Relaxed structures: Re(0001) on TiO2-ended BaTiO3(001) (cubic perovskite structure)

The metal film is strained to fit the substrate, and the learned potential PET-MAD placed it. DFT then relaxed the substrate's upper half and the film's two nearest planes, with the rest of the film rigid.

The interface (15 Ba, 45 O, 48 Re and 15 Ti atoms), relaxed in r2SCAN+rVV10:
123
Lattice="3.9824 3.9824 0 -7.9648 11.9472 0 0 0 29.8905" pbc="T T F"
Ba 0.006 0.007 5.522
O 1.987 1.987 5.5
Ba 0.006 3.989 5.522
O -1.995 5.97 5.5
O 1.987 5.97 5.5
Ba -3.976 7.972 5.522
Ba 0.006 7.972 5.522
O -5.978 9.952 5.5
O -1.995 9.952 5.5
Ba -3.976 11.954 5.522
O -0.008 1.987 7.413
Ti 2.004 2.006 7.386
O -1.995 3.974 7.413
O 1.987 3.974 7.413
Ti -1.978 5.988 7.386
O -0.008 5.969 7.413
Ti 2.004 5.988 7.386
O -1.995 7.957 7.413
Ti -5.96 9.97 7.386
O -3.99 9.952 7.413
Ti -1.978 9.97 7.386
O -0.008 9.952 7.413
O -5.978 11.939 7.413
O -1.995 11.939 7.413
O -3.99 13.934 7.413
Ba 0 0 9.457
O 1.991 1.991 9.457
Ba 0 3.982 9.457
O -1.991 5.974 9.457
O 1.991 5.974 9.457
Ba -3.982 7.965 9.457
Ba 0 7.965 9.457
O -5.974 9.956 9.457
O -1.991 9.956 9.457
Ba -3.982 11.947 9.457
Ti 1.973 1.972 11.402
O -3.961 5.977 11.449
Ti -2.011 5.958 11.404
Ti 1.975 5.97 11.386
Ti -5.995 9.925 11.382
O -3.973 9.942 11.419
Ti -2.015 9.923 11.395
O -5.967 11.971 11.423
O -2.001 11.954 11.422
O -3.972 13.958 11.421
O 0.006 2.015 11.462
O -1.973 4 11.466
O 1.988 4.023 11.47
O 0.026 5.99 11.481
O -1.974 7.967 11.456
Ba -4.017 7.957 13.4
O -5.976 9.95 13.406
O -2.023 9.96 13.425
Ba -7.944 11.938 13.385
Ba -3.996 11.938 13.363
O -5.949 13.921 13.431
Ba 0.025 4.011 13.485
O -2.015 5.95 13.5
Ba 0.016 7.985 13.498
O 2.022 6.031 13.558
Ti -1.97 6.097 15.435
Ti -5.979 9.954 15.361
Ti -2.084 10.036 15.372
Ti -5.893 13.866 15.394
O 0.135 2.147 15.52
O 2.31 3.987 15.489
Ti 2.174 5.9 15.464
O -2.444 7.949 15.507
O -4.012 10.273 15.47
O -6.272 11.826 15.482
O -1.804 12.021 15.471
O -4.032 13.573 15.471
O -0.073 6.219 15.599
O -0.241 9.76 15.567
O -1.921 4.074 15.827
Re 2.811 3.912 17.637
Re -2.93 7.91 17.641
Re -3.794 10.489 17.624
Re -1.725 12.401 17.631
Re -4.291 13.285 17.634
Re 0.803 1.96 17.721
Re -0.376 7.126 17.729
Re -0.882 9.843 17.719
Re -6.367 11.359 17.674
Re -2.379 5.107 17.797
Re -1.728 2.659 17.882
Re 0.285 4.613 17.852
Re -5.252 10.087 19.746
Re -0.593 1.419 19.844
Re 1.423 3.43 19.836
Re -1.946 6.79 19.806
Re -4.586 7.443 19.805
Re -2.598 9.44 19.761
Re -3.25 12.074 19.775
Re -5.888 12.749 19.778
Re -3.903 14.723 19.779
Re -1.242 4.136 19.919
Re 0.718 6.108 19.88
Re 0.05 8.767 19.876
Re 0.926 1.927 22.104
Re 2.917 3.918 22.104
Re 0.262 4.582 22.104
Re -2.392 5.245 22.104
Re 2.254 6.573 22.104
Re -0.401 7.237 22.104
Re -3.056 7.9 22.104
Re -1.065 9.892 22.104
Re -3.72 10.555 22.104
Re -6.375 11.219 22.104
Re -1.729 12.546 22.104
Re -4.384 13.21 22.104
Re -0.622 1.484 24.329
Re 1.369 3.475 24.329
Re -1.286 4.139 24.329
Re 0.705 6.13 24.329
Re -1.95 6.794 24.329
Re -4.605 7.458 24.329
Re 0.041 8.785 24.329
Re -2.614 9.449 24.329
Re -5.269 10.113 24.329
Re -3.277 12.104 24.329
Re -5.932 12.768 24.329
Re -3.941 14.759 24.329

The substrate's slab alone (15 Ba, 45 O and 15 Ti atoms), relaxed in r2SCAN+rVV10:
75
Lattice="3.9824 3.9824 0 -7.9648 11.9472 0 0 0 29.8905" pbc="T T F"
Ba 0.006 0.007 5.522
O 1.987 1.987 5.5
Ba 0.006 3.989 5.522
O -1.995 5.97 5.5
O 1.987 5.97 5.5
Ba -3.976 7.972 5.522
Ba 0.006 7.972 5.522
O -5.978 9.952 5.5
O -1.995 9.952 5.5
Ba -3.976 11.954 5.522
O -0.008 1.987 7.413
Ti 2.004 2.006 7.386
O -1.995 3.974 7.413
O 1.987 3.974 7.413
Ti -1.978 5.988 7.386
O -0.008 5.969 7.413
Ti 2.004 5.988 7.386
O -1.995 7.957 7.413
Ti -5.96 9.97 7.386
O -3.99 9.952 7.413
Ti -1.978 9.97 7.386
O -0.008 9.952 7.413
O -5.978 11.939 7.413
O -1.995 11.939 7.413
O -3.99 13.934 7.413
Ba 0 0 9.457
O 1.991 1.991 9.457
Ba 0 3.982 9.457
O -1.991 5.974 9.457
O 1.991 5.974 9.457
Ba -3.982 7.965 9.457
Ba 0 7.965 9.457
O -5.974 9.956 9.457
O -1.991 9.956 9.457
Ba -3.982 11.947 9.457
O 0.049 2.021 11.434
O -1.966 4.034 11.435
O 2.018 4.036 11.435
Ti -2.057 5.902 11.411
Ti 1.928 5.904 11.409
O -3.936 6.001 11.434
O 0.048 6.001 11.435
O -1.967 8.016 11.435
Ti -6.036 9.886 11.409
Ti -2.056 9.883 11.411
O -3.936 9.984 11.434
O -5.947 12 11.436
O -1.966 12.001 11.437
Ti -6.036 13.87 11.411
O -3.933 13.968 11.434
O 1.995 2.018 13.444
O -1.996 5.994 13.443
O 1.993 5.999 13.445
O -5.973 9.983 13.448
O -1.994 9.976 13.442
Ba 0.008 3.969 13.522
Ba -3.982 7.945 13.522
Ba 0.003 7.946 13.522
Ba -7.957 11.935 13.519
Ba -3.974 11.933 13.52
Ti -1.917 5.897 15.319
Ti 2.077 5.905 15.319
Ti -5.893 9.886 15.316
Ti -1.92 9.874 15.318
Ti -5.889 13.867 15.32
O -0.088 2.055 15.446
O -2.052 4.075 15.443
O 1.938 4.089 15.445
O -0.106 6.03 15.447
O -2.053 8.06 15.439
O -4.071 10.017 15.445
O -0.099 10.012 15.445
O -6.024 12.055 15.443
O -2.047 12.051 15.44
O -4.072 14.003 15.449

The substrate's slab alone (15 Ba, 45 O and 15 Ti atoms), relaxed in r2SCAN+rVV10:
75
Lattice="3.9824 3.9824 0 -7.9648 11.9472 0 0 0 29.8905" pbc="T T F"
Ba 0.006 0.007 5.522
O 1.987 1.987 5.5
Ba 0.006 3.989 5.522
O -1.995 5.97 5.5
O 1.987 5.97 5.5
Ba -3.976 7.972 5.522
Ba 0.006 7.972 5.522
O -5.978 9.952 5.5
O -1.995 9.952 5.5
Ba -3.976 11.954 5.522
O -0.008 1.987 7.413
Ti 2.004 2.006 7.386
O -1.995 3.974 7.413
O 1.987 3.974 7.413
Ti -1.978 5.988 7.386
O -0.008 5.969 7.413
Ti 2.004 5.988 7.386
O -1.995 7.957 7.413
Ti -5.96 9.97 7.386
O -3.99 9.952 7.413
Ti -1.978 9.97 7.386
O -0.008 9.952 7.413
O -5.978 11.939 7.413
O -1.995 11.939 7.413
O -3.99 13.934 7.413
Ba 0 0 9.457
O 1.991 1.991 9.457
Ba 0 3.982 9.457
O -1.991 5.974 9.457
O 1.991 5.974 9.457
Ba -3.982 7.965 9.457
Ba 0 7.965 9.457
O -5.974 9.956 9.457
O -1.991 9.956 9.457
Ba -3.982 11.947 9.457
O -0.005 1.992 11.428
O -1.993 3.987 11.428
O 1.989 3.987 11.428
Ti -1.984 5.966 11.405
O -0.005 5.975 11.428
Ti 1.998 5.966 11.405
O -1.993 7.97 11.428
Ti -5.966 9.948 11.405
Ti -1.984 9.948 11.405
O -3.988 9.957 11.428
O -0.005 9.957 11.428
O -5.976 11.952 11.428
O -1.993 11.952 11.428
Ti -5.966 13.931 11.405
O -3.988 13.94 11.428
O 1.979 2.003 13.434
O -2.004 5.985 13.434
O 1.979 5.985 13.434
O -5.986 9.968 13.434
O -2.004 9.968 13.434
Ba 0.011 3.971 13.506
Ba -3.972 7.953 13.506
Ba 0.011 7.953 13.506
Ba -7.954 11.936 13.506
Ba -3.972 11.936 13.506
Ti -1.914 5.895 15.31
Ti 2.068 5.895 15.31
Ti -5.896 9.878 15.31
Ti -1.914 9.878 15.31
Ti -5.896 13.86 15.31
O -0.1 2.05 15.435
O -2.051 4.081 15.435
O 1.931 4.081 15.435
O -0.1 6.033 15.435
O -2.052 8.064 15.435
O -4.082 10.015 15.435
O -0.1 10.015 15.435
O -6.034 12.046 15.435
O -2.051 12.046 15.435
O -4.082 13.998 15.435

The strained film alone (48 Re atoms), relaxed in r2SCAN+rVV10:
48
Lattice="3.9824 3.9824 0 -7.9648 11.9472 0 0 0 29.8905" pbc="T T F"
Re 0.635 1.891 17.804
Re 2.627 3.882 17.804
Re -0.029 4.546 17.804
Re -2.683 5.21 17.804
Re 1.963 6.537 17.804
Re -0.692 7.201 17.804
Re -3.347 7.865 17.804
Re -1.356 9.856 17.804
Re -4.011 10.519 17.804
Re -6.666 11.183 17.804
Re -2.02 12.511 17.804
Re -4.675 13.174 17.804
Re -0.909 1.445 19.883
Re 1.082 3.437 19.883
Re -1.572 4.1 19.883
Re 0.419 6.091 19.883
Re -2.236 6.755 19.883
Re -4.891 7.419 19.883
Re -0.245 8.746 19.883
Re -2.9 9.41 19.883
Re -5.555 10.074 19.883
Re -3.564 12.065 19.883
Re -6.219 12.729 19.883
Re -4.227 14.72 19.883
Re 0.622 1.907 22.17
Re 2.613 3.898 22.17
Re -0.042 4.562 22.17
Re -2.697 5.226 22.17
Re 1.949 6.553 22.17
Re -0.706 7.217 22.17
Re -3.361 7.881 22.17
Re -1.37 9.872 22.17
Re -4.024 10.536 22.17
Re -6.679 11.199 22.17
Re -2.033 12.527 22.17
Re -4.688 13.19 22.17
Re -0.927 1.465 24.395
Re 1.064 3.456 24.395
Re -1.591 4.119 24.395
Re 0.401 6.111 24.395
Re -2.254 6.774 24.395
Re -4.909 7.438 24.395
Re -0.263 8.766 24.395
Re -2.918 9.429 24.395
Re -5.573 10.093 24.395
Re -3.582 12.084 24.395
Re -6.237 12.748 24.395
Re -4.246 14.739 24.395
